Relaxed structures from a DFT study of the reaction O-AlCl2* + H2O + H2O → O-AlCl(OH)* + HCl + H2O (co-reactant's ligand exchange; following O-H* + AlCl3 → O-AlCl2* + HCl; the grafted Al is bonded to one O and one OH of the surface) on α-cristobalite SiO2(101) with 4.9 single silanols per nm²

They can include metastable forms and reference structures, such as a clean host or a free molecule. Learned potentials proposed many of the starting structures, and made any amorphous part.

A slab (AlCl2H19O66Si32), relaxed in r2SCAN+rVV10 with the first 40 atoms held:
120
Lattice="12.8567 0 0 -2.0524 12.6918 0 0 0 25" pbc="T T F"
H 7.08 2.814 6
H 3.353 5.987 6
H -0.375 9.16 6
H 8.755 12.333 6
H 1.73 0.184 6.474
H 10.859 3.357 6.474
H 7.132 6.53 6.474
H 3.405 9.703 6.474
O 5.86 1.102 7.332
O 2.133 4.275 7.332
O 11.262 7.448 7.332
O 7.535 10.621 7.332
Si 6.589 2.542 7.355
Si 2.862 5.715 7.355
Si -0.866 8.888 7.355
Si 8.264 12.061 7.355
Si 2.254 0.294 7.843
O 9.266 0.518 7.774
Si 11.383 3.467 7.843
O 5.539 3.691 7.774
Si 7.656 6.64 7.843
O 1.812 6.864 7.774
Si 3.929 9.813 7.843
O 10.942 10.037 7.774
O 0 2.816 7.898
O 9.129 5.989 7.898
O 5.402 9.162 7.898
O 1.675 12.335 7.898
Si 5.232 0.017 8.345
O 2.383 1.84 8.29
Si 1.505 3.19 8.345
O 11.512 5.013 8.29
Si 10.634 6.363 8.345
O 7.785 8.186 8.29
Si 6.907 9.536 8.345
O 4.058 11.358 8.29
O 7.806 2.577 8.414
O 4.078 5.75 8.414
O 0.351 8.923 8.414
O 9.48 12.096 8.414
Si 10.775 11.237 8.847
Si 9.106 1.719 8.851
O 10.409 2.672 8.865
Si 5.38 4.897 8.851
O 6.682 5.85 8.864
Si 1.645 8.064 8.851
O 2.954 9.013 8.865
O -0.776 12.191 8.866
O 5.246 0.64 9.842
O 1.539 3.8 9.837
O 10.672 7.014 9.818
O 6.962 10.154 9.833
O 8.908 1.147 10.349
O 1.414 7.474 10.335
O 10.531 10.654 10.328
O 5.208 4.351 10.363
O 9.314 5.273 11.215
Si 4.63 0.347 11.309
O 0.136 2.116 11.298
Si 0.913 3.535 11.296
Si 10.041 6.72 11.267
O 5.532 8.478 11.258
Si 6.344 9.878 11.291
O 1.816 11.618 11.252
O -0.116 4.724 11.647
O 8.981 7.875 11.642
O 5.319 11.077 11.64
O 3.614 1.54 11.721
Si 11.097 10.79 11.836
Si 9.445 1.32 11.866
Si 5.727 4.54 11.885
Si 1.944 7.645 11.854
O -0.291 10.14 11.914
O 10.909 0.665 12.034
O 3.42 6.993 11.978
O 7.205 3.932 12.084
O 9.571 2.874 12.286
O 5.802 6.09 12.345
Si 4.924 7.446 12.341
O 2.084 9.195 12.27
Si 1.214 10.563 12.341
O -1.623 12.344 12.272
O 5.82 0.357 12.414
Si 12.449 1.027 12.364
O 2.093 3.553 12.402
Si 8.756 4.266 12.36
O 11.216 6.75 12.376
O 7.497 9.873 12.419
O 8.411 0.54 12.837
Si 3.435 2.741 12.79
O 4.705 3.728 12.832
Si -0.345 5.873 12.767
O 0.948 6.839 12.843
Si 8.82 9.008 12.798
O 10.084 10.015 12.822
Si 5.107 12.22 12.754
O -0.191 1.702 13.835
O 8.938 4.974 13.817
O 5.013 8.245 13.765
O 1.293 11.234 13.775
H 9.839 4.993 14.17
O -0.721 5.179 14.192
H 5.105 10.549 14.238
O 4.894 11.493 14.215
O 3.325 2.201 14.324
H 8.551 7.375 14.288
O 8.659 8.331 14.253
H -0.299 4.339 14.4
H -0.054 1.102 14.576
H 2.629 1.578 14.582
H 4.674 7.811 14.552
H 3.697 11.906 15.287
Al 1.343 11.321 15.474
H 4.468 2.22 15.631
O 2.923 12.131 15.868
H 5.029 0.431 16.125
Cl 1.903 0.036 16.162
O 5.083 1.919 16.335
Cl 1.325 9.448 16.438
H 4.707 2.219 17.167

A slab (AlCl2H19O66Si32), relaxed in r2SCAN+rVV10 with the first 40 atoms held:
120
Lattice="12.8567 0 0 -2.0524 12.6918 0 0 0 25" pbc="T T F"
H 7.08 2.814 6
H 3.353 5.987 6
H -0.375 9.16 6
H 8.755 12.333 6
H 1.73 0.184 6.474
H 10.859 3.357 6.474
H 7.132 6.53 6.474
H 3.405 9.703 6.474
O 5.86 1.102 7.332
O 2.133 4.275 7.332
O 11.262 7.448 7.332
O 7.535 10.621 7.332
Si 6.589 2.542 7.355
Si 2.862 5.715 7.355
Si -0.866 8.888 7.355
Si 8.264 12.061 7.355
Si 2.254 0.294 7.843
O 9.266 0.518 7.774
Si 11.383 3.467 7.843
O 5.539 3.691 7.774
Si 7.656 6.64 7.843
O 1.812 6.864 7.774
Si 3.929 9.813 7.843
O 10.942 10.037 7.774
O 0 2.816 7.898
O 9.129 5.989 7.898
O 5.402 9.162 7.898
O 1.675 12.335 7.898
Si 5.232 0.017 8.345
O 2.383 1.84 8.29
Si 1.505 3.19 8.345
O 11.512 5.013 8.29
Si 10.634 6.363 8.345
O 7.785 8.186 8.29
Si 6.907 9.536 8.345
O 4.058 11.358 8.29
O 7.806 2.577 8.414
O 4.078 5.75 8.414
O 0.351 8.923 8.414
O 9.48 12.096 8.414
Si 9.106 1.719 8.85
Si 10.776 11.237 8.847
O 10.409 2.673 8.865
Si 5.38 4.897 8.85
O 6.682 5.85 8.864
Si 1.645 8.064 8.851
O 2.955 9.013 8.865
O -0.776 12.191 8.865
O 5.248 0.642 9.842
O 1.535 3.802 9.837
O 10.667 7.014 9.818
O 6.967 10.153 9.833
O 8.909 1.143 10.347
O 1.416 7.474 10.336
O 10.534 10.652 10.327
O 5.21 4.35 10.362
O 9.31 5.282 11.228
O 1.815 11.621 11.248
Si 4.629 0.35 11.308
O 0.126 2.126 11.301
Si 0.909 3.541 11.297
Si 10.04 6.729 11.271
O 5.538 8.479 11.262
Si 6.348 9.88 11.29
O 8.983 7.886 11.647
O 5.323 11.082 11.628
O 3.615 1.543 11.722
O -0.114 4.735 11.651
Si 11.102 10.797 11.835
Si 9.447 1.319 11.863
Si 5.727 4.541 11.884
Si 1.946 7.65 11.854
O -0.287 10.144 11.917
O 10.91 0.664 12.035
O 3.422 6.996 11.978
O 7.203 3.929 12.091
O 9.572 2.874 12.277
O 5.804 6.091 12.343
Si 4.926 7.448 12.342
O 2.089 9.2 12.266
Si 1.218 10.568 12.342
O -1.616 12.353 12.26
O 5.82 0.356 12.415
Si 12.45 1.03 12.367
O 2.093 3.558 12.399
Si 8.756 4.265 12.363
O 11.217 6.759 12.377
O 7.496 9.881 12.422
Si 5.109 12.219 12.747
O 8.408 0.547 12.837
Si 3.431 2.744 12.792
O 4.709 3.727 12.834
Si -0.344 5.884 12.771
O 0.951 6.848 12.846
Si 8.824 9.022 12.801
O 10.086 10.03 12.823
O -0.195 1.693 13.841
O 8.931 4.949 13.832
O 5.014 8.243 13.769
O 1.304 11.242 13.772
H 9.834 4.994 14.175
O -0.73 5.2 14.197
H 5.137 10.547 14.233
O 4.903 11.486 14.206
O 3.333 2.218 14.327
H 8.511 7.406 14.306
O 8.673 8.353 14.261
H -0.266 4.397 14.452
H 4.615 7.837 14.542
H 0.003 1.093 14.569
H 2.643 1.604 14.624
H 3.689 11.874 15.271
H 4.596 2.259 15.518
Al 1.339 11.352 15.472
O 2.933 12.145 15.855
H 5.102 0.453 16.05
H 6.085 2.337 15.971
Cl 1.889 0.068 16.123
O 5.234 1.954 16.2
Cl 1.317 9.482 16.444

A slab (AlCl2H19O66Si32), relaxed in r2SCAN+rVV10 with the first 40 atoms held:
120
Lattice="12.8567 0 0 -2.0524 12.6918 0 0 0 25" pbc="T T F"
H 7.08 2.814 6
H 3.353 5.987 6
H -0.375 9.16 6
H 8.755 12.333 6
H 1.73 0.184 6.474
H 10.859 3.357 6.474
H 7.132 6.53 6.474
H 3.405 9.703 6.474
O 5.86 1.102 7.332
O 2.133 4.275 7.332
O 11.262 7.448 7.332
O 7.535 10.621 7.332
Si 6.589 2.542 7.355
Si 2.862 5.715 7.355
Si -0.866 8.888 7.355
Si 8.264 12.061 7.355
Si 2.254 0.294 7.843
O 9.266 0.518 7.774
Si 11.383 3.467 7.843
O 5.539 3.691 7.774
Si 7.656 6.64 7.843
O 1.812 6.864 7.774
Si 3.929 9.813 7.843
O 10.942 10.037 7.774
O 0 2.816 7.898
O 9.129 5.989 7.898
O 5.402 9.162 7.898
O 1.675 12.335 7.898
Si 5.232 0.017 8.345
O 2.383 1.84 8.29
Si 1.505 3.19 8.345
O 11.512 5.013 8.29
Si 10.634 6.363 8.345
O 7.785 8.186 8.29
Si 6.907 9.536 8.345
O 4.058 11.358 8.29
O 7.806 2.577 8.414
O 4.078 5.75 8.414
O 0.351 8.923 8.414
O 9.48 12.096 8.414
Si 5.38 4.898 8.849
Si 1.646 8.064 8.847
Si 9.1 1.716 8.857
O 10.407 2.666 8.867
O 6.683 5.849 8.863
O 2.954 9.014 8.866
Si 10.784 11.239 8.855
O -0.776 12.201 8.861
O 5.24 0.678 9.817
O 1.537 3.793 9.842
O 10.646 6.992 9.831
O 6.965 10.174 9.824
O 1.408 7.462 10.325
O 8.858 1.143 10.353
O 5.195 4.36 10.36
O 10.637 10.671 10.36
O 5.528 8.469 11.195
O 1.755 11.681 11.208
Si 4.577 0.408 11.26
O 0.021 2.17 11.268
Si 0.857 3.555 11.281
O 9.285 5.282 11.282
Si 10.017 6.73 11.292
Si 6.317 9.881 11.264
O -0.131 4.788 11.599
O 5.264 11.068 11.594
O 3.581 1.616 11.65
O 8.978 7.913 11.651
Si 1.93 7.668 11.841
Si 9.365 1.293 11.885
Si 5.688 4.566 11.888
Si -1.741 10.876 11.898
O 10.837 0.659 12.033
O 3.403 7.018 11.997
O 7.151 3.935 12.11
O 2.085 9.229 12.197
O -0.268 10.284 12.173
O 9.481 2.844 12.315
O 5.786 6.118 12.334
Si 4.914 7.477 12.319
O -1.666 12.443 12.297
O 5.772 0.412 12.356
Si 12.356 1.096 12.368
O 2.001 3.541 12.43
Si 8.701 4.259 12.403
O 11.197 6.776 12.396
O 7.455 9.887 12.406
Si 1.301 10.637 12.38
Si 5.001 12.205 12.702
Si 3.376 2.771 12.768
O 4.629 3.781 12.818
Si -0.353 5.899 12.758
O 0.922 6.895 12.844
Si 8.807 9.064 12.79
O 10.052 10.091 12.822
O 8.344 0.467 12.854
O 5.049 8.325 13.705
O 12.494 1.801 13.827
O 1.695 11.282 13.781
O 8.862 4.93 13.874
H 4.917 10.464 14.13
O 4.557 11.369 14.083
H 9.761 5.028 14.213
O -0.674 5.155 14.17
O 3.198 2.142 14.262
H -0.38 4.241 14.255
O 8.703 8.422 14.268
H 8.265 7.572 14.359
H 0.085 1.289 14.522
H 4.46 8.176 14.455
H 4.015 1.818 14.697
H 2.078 1.285 15.132
Al 2.743 11.419 15.147
O 1.483 0.725 15.695
Cl 5.398 0.708 15.824
Cl 3.357 9.56 16.096
H 0.492 12.146 16.111
O 1.195 11.492 16.373
H 1.346 1.24 16.498
H 0.774 10.63 16.468

A slab (AlCl2H19O66Si32), relaxed in r2SCAN+rVV10 with the first 40 atoms held:
120
Lattice="12.8567 0 0 -2.0524 12.6918 0 0 0 25" pbc="T T F"
H 7.08 2.814 6
H 3.353 5.987 6
H -0.375 9.16 6
H 8.755 12.333 6
H 1.73 0.184 6.474
H 10.859 3.357 6.474
H 7.132 6.53 6.474
H 3.405 9.703 6.474
O 5.86 1.102 7.332
O 2.133 4.275 7.332
O 11.262 7.448 7.332
O 7.535 10.621 7.332
Si 6.589 2.542 7.355
Si 2.862 5.715 7.355
Si -0.866 8.888 7.355
Si 8.264 12.061 7.355
Si 2.254 0.294 7.843
O 9.266 0.518 7.774
Si 11.383 3.467 7.843
O 5.539 3.691 7.774
Si 7.656 6.64 7.843
O 1.812 6.864 7.774
Si 3.929 9.813 7.843
O 10.942 10.037 7.774
O 0 2.816 7.898
O 9.129 5.989 7.898
O 5.402 9.162 7.898
O 1.675 12.335 7.898
Si 5.232 0.017 8.345
O 2.383 1.84 8.29
Si 1.505 3.19 8.345
O 11.512 5.013 8.29
Si 10.634 6.363 8.345
O 7.785 8.186 8.29
Si 6.907 9.536 8.345
O 4.058 11.358 8.29
O 7.806 2.577 8.414
O 4.078 5.75 8.414
O 0.351 8.923 8.414
O 9.48 12.096 8.414
Si 1.649 8.065 8.843
Si 10.777 11.239 8.84
Si 9.108 1.719 8.852
O 10.407 2.679 8.863
Si 5.377 4.891 8.855
O 6.681 5.846 8.864
O 2.953 9.018 8.865
O -0.775 12.19 8.865
O 5.266 0.656 9.828
O 1.513 3.844 9.825
O 10.663 7.005 9.825
O 6.937 10.148 9.843
O 8.959 1.129 10.349
O 1.443 7.453 10.321
O 10.539 10.641 10.317
O 5.183 4.317 10.353
Si 4.661 0.387 11.3
O 0.179 2.126 11.266
Si 0.923 3.56 11.296
O 9.273 5.309 11.256
Si 10.028 6.735 11.276
O 5.555 8.477 11.312
Si 6.329 9.896 11.317
O 1.839 11.66 11.262
O 9.001 7.923 11.649
O 3.637 1.575 11.685
O -0.118 4.725 11.727
O 5.328 11.1 11.696
Si 2.005 7.659 11.821
Si -1.697 10.814 11.798
Si 9.493 1.324 11.867
Si 5.723 4.491 11.872
O -0.241 10.134 11.864
O 7.196 3.855 12.029
O 3.46 6.99 11.992
O 10.966 0.7 12.087
O 9.605 2.891 12.244
O 2.159 9.217 12.191
O -1.547 12.369 12.194
O 5.858 6.049 12.277
Si 1.262 10.563 12.304
O 5.847 0.408 12.397
Si 12.517 1.046 12.364
O 2.118 3.603 12.38
Si 8.726 4.24 12.352
O 11.213 6.773 12.379
Si 4.976 7.399 12.38
O 7.52 9.908 12.425
O 8.461 0.552 12.838
Si 3.417 2.733 12.795
Si -0.317 5.944 12.765
O 0.969 6.911 12.819
Si 8.867 9.089 12.763
O 10.156 10.053 12.817
Si 5.117 12.268 12.803
O 4.709 3.703 12.856
O 8.841 4.888 13.839
O 1.301 11.141 13.785
O -0.13 1.648 13.858
O 5.148 7.983 13.88
H 0.783 1.679 14.176
O 3.002 2.121 14.241
H 9.711 4.867 14.251
O -0.663 5.435 14.287
H 4.403 8.407 14.329
O 8.821 8.45 14.271
O 4.818 11.664 14.276
H 8.112 7.827 14.463
H 3.541 1.466 14.699
H -0.076 4.789 14.691
H 5.514 11.193 14.736
H 10.464 8.142 15.025
H -1.158 7.189 15.196
Al 1.424 10.711 15.425
O 11.313 8.026 15.496
H -0.74 9.206 15.696
Cl 2.721 9.055 15.805
O -0.237 10.097 15.931
H -0.65 10.503 16.699
Cl 1.654 12.42 16.663

A slab (AlClH16O65Si32), relaxed in r2SCAN+rVV10 with the first 40 atoms held:
115
Lattice="12.8567 0 0 -2.0524 12.6918 0 0 0 25" pbc="T T F"
H 7.08 2.814 6
H 3.353 5.987 6
H -0.375 9.16 6
H 8.755 12.333 6
H 1.73 0.184 6.474
H 10.859 3.357 6.474
H 7.132 6.53 6.474
H 3.405 9.703 6.474
O 5.86 1.102 7.332
O 2.133 4.275 7.332
O 11.262 7.448 7.332
O 7.535 10.621 7.332
Si 6.589 2.542 7.355
Si 2.862 5.715 7.355
Si -0.866 8.888 7.355
Si 8.264 12.061 7.355
Si 2.254 0.294 7.843
O 9.266 0.518 7.774
Si 11.383 3.467 7.843
O 5.539 3.691 7.774
Si 7.656 6.64 7.843
O 1.812 6.864 7.774
Si 3.929 9.813 7.843
O 10.942 10.037 7.774
O 0 2.816 7.898
O 9.129 5.989 7.898
O 5.402 9.162 7.898
O 1.675 12.335 7.898
Si 5.232 0.017 8.345
O 2.383 1.84 8.29
Si 1.505 3.19 8.345
O 11.512 5.013 8.29
Si 10.634 6.363 8.345
O 7.785 8.186 8.29
Si 6.907 9.536 8.345
O 4.058 11.358 8.29
O 7.806 2.577 8.414
O 4.078 5.75 8.414
O 0.351 8.923 8.414
O 9.48 12.096 8.414
Si 1.644 8.062 8.845
Si 9.106 1.72 8.856
O 10.408 2.674 8.866
Si 5.377 4.896 8.86
O 6.682 5.847 8.863
O 2.953 9.013 8.866
Si 10.783 11.237 8.854
O -0.776 12.198 8.861
O 5.233 0.668 9.822
O 1.535 3.83 9.823
O 10.647 7.005 9.823
O 6.955 10.156 9.834
O 1.393 7.446 10.314
O 8.922 1.155 10.366
O 5.187 4.378 10.38
O 10.617 10.659 10.351
O 0.062 2.17 11.226
O 9.208 5.335 11.245
O 5.492 8.49 11.249
O 1.731 11.687 11.228
Si 4.543 0.419 11.258
Si 0.856 3.583 11.261
Si 9.986 6.759 11.269
Si 6.308 9.886 11.278
O 3.562 1.632 11.641
O -0.167 4.789 11.583
O 8.966 7.961 11.616
O 5.274 11.101 11.588
Si 1.897 7.659 11.833
Si 9.403 1.365 11.901
Si 5.638 4.567 11.928
Si 11.094 10.877 11.887
O 3.369 7.012 12.002
O 10.871 0.769 12.165
O 7.116 3.967 12.158
O 2.06 9.224 12.166
O -0.299 10.261 12.156
O -1.655 12.448 12.243
O 9.467 2.922 12.306
O 5.75 0.421 12.357
Si 12.431 1.133 12.379
O 2.001 3.598 12.399
Si 8.666 4.323 12.396
O 5.729 6.121 12.389
O 11.151 6.774 12.388
Si 4.867 7.485 12.356
O 7.434 9.909 12.43
Si 1.263 10.619 12.376
Si -0.395 5.899 12.743
Si 5.025 12.272 12.65
O 8.349 0.537 12.839
Si 3.324 2.753 12.802
O 0.88 6.894 12.83
Si 8.79 9.076 12.789
O 10.019 10.122 12.823
O 4.599 3.752 12.854
O 4.947 8.356 13.74
O -0.178 1.818 13.835
O 1.649 11.226 13.796
O 8.882 5.024 13.85
O 4.602 11.47 14.085
H 0.725 1.757 14.182
O 2.977 2.09 14.226
H 9.79 5.043 14.184
O -0.743 5.164 14.153
O 8.654 8.38 14.237
H 4.995 10.582 14.193
H -0.38 4.284 14.299
H 8.521 7.428 14.272
H 4.505 8.045 14.536
H 3.633 1.522 14.7
Al 2.879 11.55 14.935
O 4.757 0.487 15.458
H 5.18 0.837 16.241
Cl 3.228 10.007 16.352

A slab (AlClH16O65Si32), relaxed in r2SCAN+rVV10 with the first 40 atoms held:
115
Lattice="12.8567 0 0 -2.0524 12.6918 0 0 0 25" pbc="T T F"
H 7.08 2.814 6
H 3.353 5.987 6
H -0.375 9.16 6
H 8.755 12.333 6
H 1.73 0.184 6.474
H 10.859 3.357 6.474
H 7.132 6.53 6.474
H 3.405 9.703 6.474
O 5.86 1.102 7.332
O 2.133 4.275 7.332
O 11.262 7.448 7.332
O 7.535 10.621 7.332
Si 6.589 2.542 7.355
Si 2.862 5.715 7.355
Si -0.866 8.888 7.355
Si 8.264 12.061 7.355
Si 2.254 0.294 7.843
O 9.266 0.518 7.774
Si 11.383 3.467 7.843
O 5.539 3.691 7.774
Si 7.656 6.64 7.843
O 1.812 6.864 7.774
Si 3.929 9.813 7.843
O 10.942 10.037 7.774
O 0 2.816 7.898
O 9.129 5.989 7.898
O 5.402 9.162 7.898
O 1.675 12.335 7.898
Si 5.232 0.017 8.345
O 2.383 1.84 8.29
Si 1.505 3.19 8.345
O 11.512 5.013 8.29
Si 10.634 6.363 8.345
O 7.785 8.186 8.29
Si 6.907 9.536 8.345
O 4.058 11.358 8.29
O 7.806 2.577 8.414
O 4.078 5.75 8.414
O 0.351 8.923 8.414
O 9.48 12.096 8.414
Si 9.106 1.719 8.856
O 10.407 2.674 8.866
Si 5.378 4.895 8.857
O 6.681 5.849 8.862
Si 1.649 8.063 8.85
O 2.952 9.02 8.863
Si 10.782 11.236 8.856
O -0.777 12.197 8.862
O 5.219 0.67 9.821
O 1.516 3.833 9.821
O 10.647 7.004 9.824
O 6.94 10.19 9.818
O 1.45 7.458 10.332
O 8.92 1.149 10.364
O 5.196 4.353 10.368
O 10.61 10.655 10.354
O 5.458 8.518 11.192
Si 6.259 9.921 11.245
Si 4.515 0.46 11.257
O 0.041 2.196 11.251
Si 0.833 3.611 11.261
O 9.192 5.349 11.251
Si 9.973 6.77 11.265
O 1.673 11.744 11.252
O 3.556 1.696 11.62
O -0.184 4.828 11.573
O 8.951 7.98 11.589
O 5.224 11.127 11.574
Si 9.388 1.365 11.903
Si 5.646 4.573 11.911
Si 1.917 7.71 11.862
Si 11.069 10.877 11.896
O 3.392 7.106 12.119
O 10.855 0.772 12.185
O 7.115 3.962 12.174
O 2.044 9.283 12.166
O -0.325 10.273 12.191
O -1.687 12.45 12.24
O 9.464 2.925 12.292
O 5.773 6.14 12.3
O 5.722 0.456 12.356
Si 12.414 1.143 12.395
O 1.982 3.65 12.393
Si 8.665 4.324 12.4
O 11.128 6.803 12.396
Si 4.928 7.511 12.358
O 7.396 9.955 12.392
Si 1.232 10.664 12.401
Si 4.986 12.292 12.649
Si -0.402 5.939 12.736
Si 8.729 9.097 12.745
O 8.324 0.542 12.834
Si 3.308 2.807 12.792
O 0.867 6.938 12.823
O 9.989 10.104 12.826
O 4.584 3.806 12.85
O 5.138 8.29 13.782
O 1.616 11.267 13.823
O -0.182 1.807 13.856
O 8.916 5.012 13.856
O -0.752 5.209 14.148
O 4.55 11.492 14.08
H 0.73 1.768 14.182
O 2.952 2.134 14.207
H 9.827 4.976 14.182
H 5.998 8.166 14.206
O 8.383 8.376 14.16
H 4.923 10.6 14.207
H -0.32 4.371 14.342
H 8.756 7.503 14.324
H 3.627 1.583 14.684
Al 2.837 11.643 14.961
O 4.765 0.616 15.387
H 5.136 0.958 16.2
Cl 3.163 10.251 16.509

A slab (AlClH16O65Si32), relaxed in r2SCAN+rVV10 with the first 40 atoms held:
115
Lattice="12.8567 0 0 -2.0524 12.6918 0 0 0 25" pbc="T T F"
H 7.08 2.814 6
H 3.353 5.987 6
H -0.375 9.16 6
H 8.755 12.333 6
H 1.73 0.184 6.474
H 10.859 3.357 6.474
H 7.132 6.53 6.474
H 3.405 9.703 6.474
O 5.86 1.102 7.332
O 2.133 4.275 7.332
O 11.262 7.448 7.332
O 7.535 10.621 7.332
Si 6.589 2.542 7.355
Si 2.862 5.715 7.355
Si -0.866 8.888 7.355
Si 8.264 12.061 7.355
Si 2.254 0.294 7.843
O 9.266 0.518 7.774
Si 11.383 3.467 7.843
O 5.539 3.691 7.774
Si 7.656 6.64 7.843
O 1.812 6.864 7.774
Si 3.929 9.813 7.843
O 10.942 10.037 7.774
O 0 2.816 7.898
O 9.129 5.989 7.898
O 5.402 9.162 7.898
O 1.675 12.335 7.898
Si 5.232 0.017 8.345
O 2.383 1.84 8.29
Si 1.505 3.19 8.345
O 11.512 5.013 8.29
Si 10.634 6.363 8.345
O 7.785 8.186 8.29
Si 6.907 9.536 8.345
O 4.058 11.358 8.29
O 7.806 2.577 8.414
O 4.078 5.75 8.414
O 0.351 8.923 8.414
O 9.48 12.096 8.414
Si 1.645 8.061 8.845
Si 9.106 1.72 8.854
O 10.408 2.673 8.866
Si 5.377 4.896 8.861
O 6.683 5.845 8.862
O 2.951 9.015 8.866
Si 10.783 11.238 8.853
O -0.776 12.199 8.861
O 5.239 0.665 9.827
O 1.532 3.832 9.822
O 10.635 7.003 9.825
O 6.967 10.155 9.831
O 1.402 7.442 10.314
O 10.621 10.659 10.349
O 8.917 1.148 10.359
O 5.18 4.379 10.381
O 0.057 2.181 11.228
O 5.508 8.463 11.224
O 1.717 11.692 11.214
Si 4.551 0.411 11.262
Si 0.853 3.591 11.261
O 9.217 5.336 11.271
Si 9.985 6.765 11.28
Si 6.303 9.869 11.265
O -0.161 4.8 11.594
O 8.966 7.968 11.632
O 5.265 11.087 11.556
O 3.575 1.627 11.655
Si 1.909 7.661 11.831
Si 9.402 1.354 11.892
Si 5.645 4.572 11.925
Si -1.76 10.885 11.884
O 3.378 7.022 12.017
O 10.872 0.756 12.146
O 7.117 3.953 12.138
O 2.068 9.231 12.151
O -0.3 10.262 12.163
O -1.643 12.458 12.232
O 9.466 2.909 12.298
O 5.747 0.388 12.374
Si 12.426 1.133 12.372
O 2.005 3.598 12.394
Si 8.663 4.31 12.404
O 5.743 6.122 12.385
O 11.16 6.79 12.388
Si 4.88 7.491 12.371
O 7.422 9.908 12.428
Si 1.263 10.62 12.362
Si 5.033 12.246 12.636
Si -0.39 5.915 12.749
O 8.353 0.514 12.825
Si 3.332 2.764 12.792
O 0.887 6.908 12.833
Si 8.789 9.095 12.793
O 10.015 10.143 12.822
O 4.606 3.755 12.856
O -0.201 1.81 13.835
O 5.009 8.334 13.75
O 1.674 11.23 13.779
O 8.844 4.981 13.871
O 4.657 11.41 14.064
H 0.695 1.744 14.195
O 2.958 2.113 14.226
H 9.746 5.069 14.205
O -0.733 5.193 14.165
H 5.169 10.589 14.198
H -0.372 4.314 14.321
O 8.698 8.435 14.262
H 8.275 7.577 14.352
H 4.296 8.476 14.403
H 3.577 1.557 14.72
Al 2.958 11.182 14.912
O 3.37 9.619 15.518
Cl 4.847 0.166 16.206
H 3.02 9.256 16.33

A slab (AlClH16O65Si32), relaxed in r2SCAN+rVV10 with the first 40 atoms held:
115
Lattice="12.8567 0 0 -2.0524 12.6918 0 0 0 25" pbc="T T F"
H 7.08 2.814 6
H 3.353 5.987 6
H -0.375 9.16 6
H 8.755 12.333 6
H 1.73 0.184 6.474
H 10.859 3.357 6.474
H 7.132 6.53 6.474
H 3.405 9.703 6.474
O 5.86 1.102 7.332
O 2.133 4.275 7.332
O 11.262 7.448 7.332
O 7.535 10.621 7.332
Si 6.589 2.542 7.355
Si 2.862 5.715 7.355
Si -0.866 8.888 7.355
Si 8.264 12.061 7.355
Si 2.254 0.294 7.843
O 9.266 0.518 7.774
Si 11.383 3.467 7.843
O 5.539 3.691 7.774
Si 7.656 6.64 7.843
O 1.812 6.864 7.774
Si 3.929 9.813 7.843
O 10.942 10.037 7.774
O 0 2.816 7.898
O 9.129 5.989 7.898
O 5.402 9.162 7.898
O 1.675 12.335 7.898
Si 5.232 0.017 8.345
O 2.383 1.84 8.29
Si 1.505 3.19 8.345
O 11.512 5.013 8.29
Si 10.634 6.363 8.345
O 7.785 8.186 8.29
Si 6.907 9.536 8.345
O 4.058 11.358 8.29
O 7.806 2.577 8.414
O 4.078 5.75 8.414
O 0.351 8.923 8.414
O 9.48 12.096 8.414
Si 1.644 8.062 8.845
Si 9.107 1.72 8.855
O 10.408 2.674 8.865
Si 5.377 4.895 8.858
O 6.681 5.847 8.863
O 2.953 9.014 8.866
Si 10.784 11.237 8.853
O -0.776 12.198 8.861
O 5.235 0.671 9.821
O 1.533 3.833 9.822
O 10.644 7.006 9.823
O 6.949 10.156 9.835
O 1.399 7.447 10.314
O 10.623 10.653 10.348
O 8.927 1.151 10.363
O 5.183 4.366 10.374
O 0.065 2.181 11.233
O 1.742 11.686 11.225
Si 4.549 0.421 11.257
Si 0.861 3.592 11.263
O 9.212 5.343 11.257
Si 9.99 6.766 11.275
O 5.504 8.487 11.262
Si 6.312 9.887 11.285
O 3.562 1.628 11.644
O -0.158 4.799 11.591
O 8.973 7.97 11.624
O 5.277 11.099 11.606
Si 1.911 7.66 11.831
Si 9.418 1.366 11.895
Si 5.647 4.551 11.918
Si -1.747 10.879 11.88
O 3.38 7.006 11.999
O 7.125 3.945 12.134
O 10.883 0.762 12.159
O 2.079 9.225 12.162
O -0.285 10.258 12.15
O -1.635 12.452 12.222
O 9.487 2.924 12.292
O 5.756 0.426 12.356
Si 12.442 1.13 12.377
O 2.012 3.607 12.395
Si 8.669 4.315 12.393
O 5.745 6.105 12.371
O 11.16 6.785 12.387
Si 4.881 7.469 12.357
O 7.445 9.917 12.431
Si 1.277 10.617 12.372
Si -0.386 5.913 12.748
Si 5.034 12.284 12.654
O 8.36 0.546 12.836
Si 3.328 2.753 12.801
O 0.892 6.904 12.832
Si 8.805 9.09 12.792
O 10.034 10.134 12.824
O 4.611 3.741 12.853
O -0.167 1.793 13.842
O 4.974 8.308 13.756
O 1.661 11.225 13.792
O 8.854 4.998 13.858
O 4.613 11.518 14.108
H 0.739 1.74 14.181
O 2.972 2.096 14.226
H 9.758 5.049 14.198
O -0.737 5.194 14.163
H -0.334 4.339 14.348
H 8.412 7.494 14.305
O 8.693 8.412 14.251
H 5.06 10.671 14.286
H 4.492 8.013 14.534
H 3.621 1.525 14.706
Al 2.879 11.562 14.939
O 4.724 0.49 15.476
H 5.151 0.845 16.255
Cl 3.258 10.019 16.351
